Relaxed structures from a DFT study of SiBr2I2 adsorbed on Si-terminated tetragonal WSi2(112)

They can include metastable forms and reference structures, such as a clean host or a free molecule. Learned potentials proposed many of the starting structures, and made any amorphous part.

A slab (Br2I2Si61W24), relaxed in rev-vdW-DF2 with the first 48 atoms held:
89
Lattice="12.8777 0 0 -3.2607 9.6582 0 0 0 27.5" pbc="T T F"
Si 3.079 3.092 6
Si 9.518 3.092 6
Si -0.154 6.311 6
Si 6.285 6.311 6
Si 3.051 9.531 6
Si 9.49 9.531 6
Si 5.51 2.3 6.67
Si 11.949 2.3 6.67
Si 2.276 5.519 6.67
Si 8.715 5.519 6.67
Si -0.957 8.739 6.67
Si 5.482 8.739 6.67
W 1.479 1.485 7.322
W 7.918 1.485 7.322
W 4.685 4.705 7.322
W 11.124 4.705 7.322
W 1.451 7.924 7.322
W 7.89 7.924 7.322
Si 3.887 0.671 7.973
Si 10.326 0.671 7.973
Si 0.654 3.89 7.973
Si 7.093 3.89 7.973
Si 3.86 7.109 7.973
Si 10.299 7.109 7.973
Si 3.085 3.098 8.643
Si 9.524 3.098 8.643
Si -0.148 6.317 8.643
Si 6.29 6.317 8.643
Si 3.057 9.537 8.643
Si 9.496 9.537 8.643
W 5.493 2.283 9.294
W 11.932 2.283 9.294
W 2.26 5.503 9.294
W 8.699 5.503 9.294
W -0.973 8.722 9.294
W 5.465 8.722 9.294
Si 1.462 1.468 9.946
Si 7.901 1.468 9.946
Si 4.668 4.688 9.946
Si 11.107 4.688 9.946
Si 1.435 7.907 9.946
Si 7.874 7.907 9.946
Si 3.893 0.676 10.616
Si 10.332 0.676 10.616
Si 0.66 3.896 10.616
Si 7.099 3.896 10.616
Si 3.866 7.115 10.616
Si 10.304 7.115 10.616
W 3.08 3.088 11.277
W 9.513 3.089 11.267
W -0.157 6.312 11.272
W 6.282 6.308 11.271
W 3.05 9.529 11.27
W 9.488 9.526 11.269
Si 5.507 2.296 11.883
Si 11.938 2.302 11.861
Si 2.271 5.525 11.86
Si 8.712 5.516 11.889
Si -0.96 8.736 11.889
Si 5.477 8.739 11.88
Si 1.468 1.453 12.759
Si 7.903 1.455 12.764
Si 4.676 4.673 12.755
Si 11.104 4.675 12.772
Si 1.433 7.897 12.768
Si 7.878 7.891 12.762
W 3.918 0.701 13.18
W 10.357 0.705 13.182
W 0.685 3.925 13.162
W 7.122 3.923 13.182
W 3.889 7.141 13.179
W 10.329 7.141 13.178
Si 3.082 3.042 13.898
Si 9.522 3.055 13.88
Si -0.15 6.268 13.894
Si 6.295 6.268 13.888
Si 3.062 9.491 13.886
Si 9.504 9.482 13.882
Si -0.715 2.209 14.339
Si 2.473 5.425 14.34
Si 5.7 2.219 14.392
Si 8.915 5.435 14.418
Si 5.687 8.647 14.385
Si -0.769 8.655 14.413
I 11.243 4.513 17.193
I 1.253 1.594 17.275
Br 2.086 5.309 17.559
Si 0.528 3.792 18.141
Br 0.424 3.724 20.36

A slab (Br2I2Si61W24), relaxed in rev-vdW-DF2 with the first 48 atoms held:
89
Lattice="12.8777 0 0 -3.2607 9.6582 0 0 0 27.5" pbc="T T F"
Si 3.079 3.092 6
Si 9.518 3.092 6
Si -0.154 6.311 6
Si 6.285 6.311 6
Si 3.051 9.531 6
Si 9.49 9.531 6
Si 5.51 2.3 6.67
Si 11.949 2.3 6.67
Si 2.276 5.519 6.67
Si 8.715 5.519 6.67
Si -0.957 8.739 6.67
Si 5.482 8.739 6.67
W 1.479 1.485 7.322
W 7.918 1.485 7.322
W 4.685 4.705 7.322
W 11.124 4.705 7.322
W 1.451 7.924 7.322
W 7.89 7.924 7.322
Si 3.887 0.671 7.973
Si 10.326 0.671 7.973
Si 0.654 3.89 7.973
Si 7.093 3.89 7.973
Si 3.86 7.109 7.973
Si 10.299 7.109 7.973
Si 3.085 3.098 8.643
Si 9.524 3.098 8.643
Si -0.148 6.317 8.643
Si 6.29 6.317 8.643
Si 3.057 9.537 8.643
Si 9.496 9.537 8.643
W 5.493 2.283 9.294
W 11.932 2.283 9.294
W 2.26 5.503 9.294
W 8.699 5.503 9.294
W -0.973 8.722 9.294
W 5.465 8.722 9.294
Si 1.462 1.468 9.946
Si 7.901 1.468 9.946
Si 4.668 4.688 9.946
Si 11.107 4.688 9.946
Si 1.435 7.907 9.946
Si 7.874 7.907 9.946
Si 3.893 0.676 10.616
Si 10.332 0.676 10.616
Si 0.66 3.896 10.616
Si 7.099 3.896 10.616
Si 3.866 7.115 10.616
Si 10.304 7.115 10.616
W 3.079 3.088 11.277
W 9.513 3.089 11.266
W -0.157 6.312 11.272
W 6.283 6.308 11.271
W 3.05 9.529 11.27
W 9.488 9.526 11.269
Si 5.506 2.296 11.883
Si 11.938 2.302 11.861
Si 2.271 5.525 11.86
Si 8.712 5.516 11.889
Si -0.96 8.736 11.889
Si 5.477 8.739 11.88
Si 1.468 1.453 12.76
Si 7.903 1.455 12.764
Si 4.676 4.673 12.755
Si 11.104 4.675 12.772
Si 1.433 7.898 12.768
Si 7.878 7.891 12.762
W 3.918 0.701 13.18
W 10.357 0.705 13.182
W 0.684 3.925 13.162
W 7.122 3.923 13.182
W 3.889 7.141 13.179
W 10.329 7.141 13.178
Si 3.082 3.043 13.898
Si 9.522 3.055 13.88
Si -0.151 6.268 13.894
Si 6.295 6.268 13.888
Si 3.062 9.491 13.886
Si 9.504 9.483 13.882
Si -0.715 2.21 14.339
Si 2.472 5.426 14.34
Si 5.7 2.219 14.392
Si 8.915 5.435 14.418
Si 5.687 8.648 14.385
Si -0.769 8.655 14.413
I 11.231 4.529 17.187
I 1.235 1.604 17.282
Br 2.077 5.315 17.557
Si 0.513 3.805 18.14
Br 0.406 3.743 20.36

A slab (Br2I2Si61W24), relaxed in rev-vdW-DF2 with the first 48 atoms held:
89
Lattice="12.8777 0 0 -3.2607 9.6582 0 0 0 27.5" pbc="T T F"
Si 3.079 3.092 6
Si 9.518 3.092 6
Si -0.154 6.311 6
Si 6.285 6.311 6
Si 3.051 9.531 6
Si 9.49 9.531 6
Si 5.51 2.3 6.67
Si 11.949 2.3 6.67
Si 2.276 5.519 6.67
Si 8.715 5.519 6.67
Si -0.957 8.739 6.67
Si 5.482 8.739 6.67
W 1.479 1.485 7.322
W 7.918 1.485 7.322
W 4.685 4.705 7.322
W 11.124 4.705 7.322
W 1.451 7.924 7.322
W 7.89 7.924 7.322
Si 3.887 0.671 7.973
Si 10.326 0.671 7.973
Si 0.654 3.89 7.973
Si 7.093 3.89 7.973
Si 3.86 7.109 7.973
Si 10.299 7.109 7.973
Si 3.085 3.098 8.643
Si 9.524 3.098 8.643
Si -0.148 6.317 8.643
Si 6.29 6.317 8.643
Si 3.057 9.537 8.643
Si 9.496 9.537 8.643
W 5.493 2.283 9.294
W 11.932 2.283 9.294
W 2.26 5.503 9.294
W 8.699 5.503 9.294
W -0.973 8.722 9.294
W 5.465 8.722 9.294
Si 1.462 1.468 9.946
Si 7.901 1.468 9.946
Si 4.668 4.688 9.946
Si 11.107 4.688 9.946
Si 1.435 7.907 9.946
Si 7.874 7.907 9.946
Si 3.893 0.676 10.616
Si 10.332 0.676 10.616
Si 0.66 3.896 10.616
Si 7.099 3.896 10.616
Si 3.866 7.115 10.616
Si 10.304 7.115 10.616
W 3.077 3.089 11.271
W 9.515 3.093 11.272
W -0.155 6.309 11.27
W 6.283 6.307 11.269
W 3.047 9.528 11.267
W 9.491 9.527 11.277
Si 5.506 2.297 11.889
Si 11.943 2.306 11.86
Si 2.272 5.52 11.88
Si 8.712 5.516 11.889
Si -0.96 8.735 11.883
Si 5.472 8.741 11.861
Si 1.471 1.453 12.755
Si 7.899 1.455 12.772
Si 4.672 4.672 12.762
Si 11.105 4.678 12.768
Si 1.437 7.894 12.764
Si 7.879 7.892 12.759
W 3.916 0.703 13.182
W 10.357 0.706 13.162
W 0.684 3.921 13.179
W 7.123 3.922 13.178
W 3.891 7.144 13.182
W 10.329 7.14 13.18
Si 3.089 3.049 13.888
Si 9.522 3.049 13.894
Si -0.144 6.271 13.886
Si 6.298 6.263 13.882
Si 3.056 9.493 13.88
Si 9.493 9.482 13.898
Si -0.734 2.206 14.34
Si 5.697 8.648 14.339
Si 5.709 2.215 14.418
Si 2.481 5.428 14.385
Si 8.903 5.436 14.413
Si -0.767 8.658 14.392
I 8.042 1.283 17.197
I 7.678 8.031 17.271
Br 11.761 2.089 17.558
Si 10.208 0.567 18.14
Br 10.106 0.497 20.359

A slab (Br2I2Si61W24), relaxed in rev-vdW-DF2 with the first 48 atoms held:
89
Lattice="12.8777 0 0 -3.2607 9.6582 0 0 0 27.5" pbc="T T F"
Si 3.079 3.092 6
Si 9.518 3.092 6
Si -0.154 6.311 6
Si 6.285 6.311 6
Si 3.051 9.531 6
Si 9.49 9.531 6
Si 5.51 2.3 6.67
Si 11.949 2.3 6.67
Si 2.276 5.519 6.67
Si 8.715 5.519 6.67
Si -0.957 8.739 6.67
Si 5.482 8.739 6.67
W 1.479 1.485 7.322
W 7.918 1.485 7.322
W 4.685 4.705 7.322
W 11.124 4.705 7.322
W 1.451 7.924 7.322
W 7.89 7.924 7.322
Si 3.887 0.671 7.973
Si 10.326 0.671 7.973
Si 0.654 3.89 7.973
Si 7.093 3.89 7.973
Si 3.86 7.109 7.973
Si 10.299 7.109 7.973
Si 3.085 3.098 8.643
Si 9.524 3.098 8.643
Si -0.148 6.317 8.643
Si 6.29 6.317 8.643
Si 3.057 9.537 8.643
Si 9.496 9.537 8.643
W 5.493 2.283 9.294
W 11.932 2.283 9.294
W 2.26 5.503 9.294
W 8.699 5.503 9.294
W -0.973 8.722 9.294
W 5.465 8.722 9.294
Si 1.462 1.468 9.946
Si 7.901 1.468 9.946
Si 4.668 4.688 9.946
Si 11.107 4.688 9.946
Si 1.435 7.907 9.946
Si 7.874 7.907 9.946
Si 3.893 0.676 10.616
Si 10.332 0.676 10.616
Si 0.66 3.896 10.616
Si 7.099 3.896 10.616
Si 3.866 7.115 10.616
Si 10.304 7.115 10.616
W 3.078 3.087 11.274
W 9.516 3.089 11.271
W -0.158 6.309 11.271
W 6.283 6.307 11.274
W 3.049 9.53 11.272
W 9.487 9.528 11.271
Si 5.504 2.298 11.884
Si 11.941 2.3 11.88
Si 2.268 5.523 11.862
Si 8.711 5.517 11.883
Si -0.961 8.737 11.882
Si 5.477 8.741 11.873
Si 1.465 1.453 12.759
Si 7.905 1.456 12.761
Si 4.678 4.67 12.756
Si 11.108 4.674 12.763
Si 1.435 7.892 12.767
Si 7.88 7.893 12.756
W 3.918 0.703 13.183
W 10.357 0.704 13.181
W 0.684 3.924 13.175
W 7.123 3.923 13.178
W 3.891 7.145 13.168
W 10.327 7.144 13.18
Si 3.086 3.04 13.892
Si 9.527 3.052 13.888
Si -0.149 6.264 13.887
Si 6.289 6.266 13.892
Si 3.062 9.48 13.891
Si 9.5 9.489 13.888
Si 2.509 5.417 14.346
Si -0.713 2.21 14.385
Si 5.731 2.191 14.398
Si 8.91 5.438 14.393
Si -0.752 8.648 14.39
Si 5.693 8.642 14.369
I 5.213 4.614 17.108
I 1.427 5.886 17.566
Br 4.377 8.316 17.681
Si 3.774 6.247 18.258
Br 3.912 6.043 20.465

A slab (Br2I2Si61W24), relaxed in rev-vdW-DF2 with the first 48 atoms held:
89
Lattice="12.8777 0 0 -3.2607 9.6582 0 0 0 27.5" pbc="T T F"
Si 3.079 3.092 6
Si 9.518 3.092 6
Si -0.154 6.311 6
Si 6.285 6.311 6
Si 3.051 9.531 6
Si 9.49 9.531 6
Si 5.51 2.3 6.67
Si 11.949 2.3 6.67
Si 2.276 5.519 6.67
Si 8.715 5.519 6.67
Si -0.957 8.739 6.67
Si 5.482 8.739 6.67
W 1.479 1.485 7.322
W 7.918 1.485 7.322
W 4.685 4.705 7.322
W 11.124 4.705 7.322
W 1.451 7.924 7.322
W 7.89 7.924 7.322
Si 3.887 0.671 7.973
Si 10.326 0.671 7.973
Si 0.654 3.89 7.973
Si 7.093 3.89 7.973
Si 3.86 7.109 7.973
Si 10.299 7.109 7.973
Si 3.085 3.098 8.643
Si 9.524 3.098 8.643
Si -0.148 6.317 8.643
Si 6.29 6.317 8.643
Si 3.057 9.537 8.643
Si 9.496 9.537 8.643
W 5.493 2.283 9.294
W 11.932 2.283 9.294
W 2.26 5.503 9.294
W 8.699 5.503 9.294
W -0.973 8.722 9.294
W 5.465 8.722 9.294
Si 1.462 1.468 9.946
Si 7.901 1.468 9.946
Si 4.668 4.688 9.946
Si 11.107 4.688 9.946
Si 1.435 7.907 9.946
Si 7.874 7.907 9.946
Si 3.893 0.676 10.616
Si 10.332 0.676 10.616
Si 0.66 3.896 10.616
Si 7.099 3.896 10.616
Si 3.866 7.115 10.616
Si 10.304 7.115 10.616
W 3.08 3.088 11.281
W 9.513 3.089 11.265
W -0.157 6.311 11.272
W 6.283 6.306 11.272
W 3.049 9.529 11.272
W 9.488 9.528 11.273
Si 2.267 5.528 11.849
Si 5.506 2.295 11.883
Si 11.936 2.302 11.863
Si 8.711 5.516 11.893
Si -0.96 8.735 11.885
Si 5.479 8.739 11.878
Si 4.684 4.673 12.746
Si 1.467 1.45 12.754
Si 7.904 1.453 12.759
Si 11.1 4.675 12.77
Si 1.435 7.894 12.767
Si 7.879 7.89 12.764
W 3.918 0.701 13.185
W 10.355 0.704 13.183
W 0.682 3.923 13.164
W 7.122 3.923 13.184
W 3.89 7.141 13.18
W 10.329 7.142 13.174
Si 3.079 3.032 13.899
Si 9.521 3.055 13.877
Si -0.151 6.258 13.893
Si 6.297 6.266 13.89
Si 3.06 9.483 13.888
Si 9.501 9.481 13.891
Si -0.712 2.21 14.337
Si 2.505 5.394 14.327
Si 5.726 2.202 14.389
Si 8.924 5.43 14.435
Si -0.754 8.639 14.397
Si 5.687 8.645 14.379
I 11.085 4.832 17.084
I 2.199 5.515 17.346
Br 0.803 1.958 17.559
Si 0.305 4.058 18.151
Br 0.237 4.177 20.375

A slab (Br2I2Si61W24), relaxed in rev-vdW-DF2 with the first 48 atoms held:
89
Lattice="12.8777 0 0 -3.2607 9.6582 0 0 0 27.5" pbc="T T F"
Si 3.079 3.092 6
Si 9.518 3.092 6
Si -0.154 6.311 6
Si 6.285 6.311 6
Si 3.051 9.531 6
Si 9.49 9.531 6
Si 5.51 2.3 6.67
Si 11.949 2.3 6.67
Si 2.276 5.519 6.67
Si 8.715 5.519 6.67
Si -0.957 8.739 6.67
Si 5.482 8.739 6.67
W 1.479 1.485 7.322
W 7.918 1.485 7.322
W 4.685 4.705 7.322
W 11.124 4.705 7.322
W 1.451 7.924 7.322
W 7.89 7.924 7.322
Si 3.887 0.671 7.973
Si 10.326 0.671 7.973
Si 0.654 3.89 7.973
Si 7.093 3.89 7.973
Si 3.86 7.109 7.973
Si 10.299 7.109 7.973
Si 3.085 3.098 8.643
Si 9.524 3.098 8.643
Si -0.148 6.317 8.643
Si 6.29 6.317 8.643
Si 3.057 9.537 8.643
Si 9.496 9.537 8.643
W 5.493 2.283 9.294
W 11.932 2.283 9.294
W 2.26 5.503 9.294
W 8.699 5.503 9.294
W -0.973 8.722 9.294
W 5.465 8.722 9.294
Si 1.462 1.468 9.946
Si 7.901 1.468 9.946
Si 4.668 4.688 9.946
Si 11.107 4.688 9.946
Si 1.435 7.907 9.946
Si 7.874 7.907 9.946
Si 3.893 0.676 10.616
Si 10.332 0.676 10.616
Si 0.66 3.896 10.616
Si 7.099 3.896 10.616
Si 3.866 7.115 10.616
Si 10.304 7.115 10.616
W 3.077 3.088 11.274
W 9.516 3.091 11.277
W -0.155 6.305 11.268
W 6.291 6.307 11.276
W 3.047 9.538 11.274
W 9.491 9.53 11.266
Si 5.498 2.297 11.873
Si 11.945 2.296 11.873
Si 2.267 5.519 11.857
Si 8.705 5.52 11.856
Si -0.959 8.74 11.871
Si 5.484 8.738 11.852
Si 1.463 1.454 12.759
Si 7.905 1.457 12.751
Si 4.666 4.68 12.757
Si 11.111 4.681 12.759
Si 1.436 7.89 12.771
Si 7.874 7.889 12.785
W 3.881 7.131 13.137
W 3.917 0.698 13.192
W 10.351 0.692 13.18
W 0.677 3.918 13.181
W 7.116 3.914 13.175
W 10.323 7.13 13.166
Si 3.073 3.06 13.884
Si 9.509 3.053 13.889
Si 6.247 6.245 13.927
Si -0.148 6.262 13.887
Si 3.06 9.466 13.893
Si 9.488 9.479 13.883
Si 5.697 2.225 14.359
Si 12.095 2.241 14.355
Si 8.878 5.445 14.416
Si 2.472 5.453 14.426
Si -0.809 8.66 14.358
Si 5.623 8.662 14.388
Si 5.689 5.947 16.863
Br 5.615 8.479 16.885
I 2.568 5.551 16.991
I 8.624 5.613 16.999
Br 5.621 5.682 19.156

A slab (Br2I2Si61W24), relaxed in rev-vdW-DF2 with the first 48 atoms held:
89
Lattice="12.8777 0 0 -3.2607 9.6582 0 0 0 27.5" pbc="T T F"
Si 3.079 3.092 6
Si 9.518 3.092 6
Si -0.154 6.311 6
Si 6.285 6.311 6
Si 3.051 9.531 6
Si 9.49 9.531 6
Si 5.51 2.3 6.67
Si 11.949 2.3 6.67
Si 2.276 5.519 6.67
Si 8.715 5.519 6.67
Si -0.957 8.739 6.67
Si 5.482 8.739 6.67
W 1.479 1.485 7.322
W 7.918 1.485 7.322
W 4.685 4.705 7.322
W 11.124 4.705 7.322
W 1.451 7.924 7.322
W 7.89 7.924 7.322
Si 3.887 0.671 7.973
Si 10.326 0.671 7.973
Si 0.654 3.89 7.973
Si 7.093 3.89 7.973
Si 3.86 7.109 7.973
Si 10.299 7.109 7.973
Si 3.085 3.098 8.643
Si 9.524 3.098 8.643
Si -0.148 6.317 8.643
Si 6.29 6.317 8.643
Si 3.057 9.537 8.643
Si 9.496 9.537 8.643
W 5.493 2.283 9.294
W 11.932 2.283 9.294
W 2.26 5.503 9.294
W 8.699 5.503 9.294
W -0.973 8.722 9.294
W 5.465 8.722 9.294
Si 1.462 1.468 9.946
Si 7.901 1.468 9.946
Si 4.668 4.688 9.946
Si 11.107 4.688 9.946
Si 1.435 7.907 9.946
Si 7.874 7.907 9.946
Si 3.893 0.676 10.616
Si 10.332 0.676 10.616
Si 0.66 3.896 10.616
Si 7.099 3.896 10.616
Si 3.866 7.115 10.616
Si 10.304 7.115 10.616
W 3.082 3.085 11.265
W 9.514 3.093 11.276
W -0.16 6.317 11.263
W 6.283 6.311 11.273
W 3.05 9.534 11.271
W 9.484 9.528 11.279
Si 5.505 2.295 11.876
Si 11.95 2.286 11.858
Si 2.276 5.519 11.866
Si 8.718 5.508 11.872
Si -0.962 8.731 11.872
Si 5.484 8.738 11.868
Si 1.432 1.474 12.78
Si 7.892 1.471 12.768
Si 4.653 4.685 12.752
Si 11.104 4.694 12.77
Si 1.416 7.907 12.762
Si 7.866 7.924 12.758
W 0.685 3.921 13.139
W 3.911 0.699 13.181
W 10.34 0.694 13.195
W 7.121 3.916 13.186
W 3.884 7.13 13.158
W 10.331 7.135 13.175
Si 3.031 3.097 13.878
Si 9.473 3.084 13.889
Si -0.188 6.312 13.88
Si 6.223 6.33 13.882
Si 3.013 9.516 13.87
Si 9.397 9.515 13.983
Si 5.456 2.445 14.375
Si 11.861 2.533 14.405
Si 2.232 5.649 14.355
Si 8.596 5.748 14.356
Si -1.075 8.95 14.357
Si 5.372 8.882 14.455
Br 5.023 8.477 16.766
I -0.7 2.983 16.912
Si 10.251 0.724 17.04
I 8.922 8.563 16.985
Br 9.863 0.956 19.298
